Relaxed structures from a DFT study of the gas-phase oxidative addition MoCp2 + CH3OH → MoH(CH3O)Cp2

They can include metastable forms and fragments. Learned potentials proposed many of the starting structures.

A free molecule (10 C, 10 H and 1 Mo atoms, triplet), relaxed in ωB97X-D3(BJ):
21
pbc="F F F"
Mo 0.004 0 0.002
C -0.014 1.828 -1.409
H -0.415 1.788 -2.422
C -0.757 2.114 -0.22
H -1.812 2.382 -0.175
C 0.157 2.063 0.889
H -0.077 2.294 1.928
C 1.454 1.742 0.368
H 2.372 1.639 0.946
C 1.34 1.603 -1.043
H 2.148 1.338 -1.725
C -1.48 -1.709 -0.321
H -2.422 -1.586 -0.854
C -1.3 -1.599 1.088
H -2.071 -1.333 1.811
C 0.063 -1.86 1.387
H 0.511 -1.84 2.381
C 0.746 -2.137 0.163
H 1.794 -2.417 0.066
C -0.213 -2.046 -0.905
H -0.028 -2.266 -1.955

A free molecule (10 C, 10 H and 1 Mo atoms, singlet), relaxed in ωB97X-D3(BJ):
21
pbc="F F F"
Mo -0.015 -0.062 -0.001
C 2.117 -0.699 0.564
H 2.856 -1.034 -0.163
C 1.25 -1.539 1.315
H 1.181 -2.624 1.229
C 0.459 -0.724 2.166
H -0.3 -1.079 2.863
C 0.835 0.641 1.955
H 0.453 1.502 2.503
C 1.871 0.659 0.956
H 2.421 1.535 0.614
C -0.515 -0.02 -2.241
H 0.18 -0.343 -3.016
C -1.518 -0.824 -1.635
H -1.696 -1.881 -1.837
C -2.224 -0.03 -0.694
H -3.052 -0.368 -0.071
C -1.665 1.287 -0.71
H -2.026 2.143 -0.141
C -0.598 1.297 -1.677
H -0.012 2.163 -1.98

A free molecule (11 C, 14 H, 1 Mo and 1 O atoms, singlet), relaxed in ωB97X-D3(BJ):
27
pbc="F F F"
Mo -0.047 0.143 -0.027
C 0.862 -2.663 0.524
H 0.527 -3.702 0.717
H 1.5 -2.356 1.382
H 1.526 -2.689 -0.367
O -0.247 -1.84 0.351
C -0.444 -0.008 2.3
H -0.529 -0.988 2.764
C 0.771 0.678 2.07
H 1.753 0.372 2.427
C 0.48 1.863 1.314
H 1.194 2.636 1.038
C -0.929 1.869 1.081
H -1.488 2.664 0.594
C -1.503 0.688 1.676
H -2.553 0.404 1.687
C 0.864 -0.132 -2.136
H 1.857 -0.541 -2.311
C -0.347 -0.864 -2.146
H -0.421 -1.947 -2.216
C -1.425 0.006 -1.871
H -2.476 -0.27 -1.819
C -0.866 1.327 -1.732
H -1.439 2.242 -1.601
C 0.551 1.246 -1.887
H 1.26 2.072 -1.887
H 1.569 -0.21 0.077
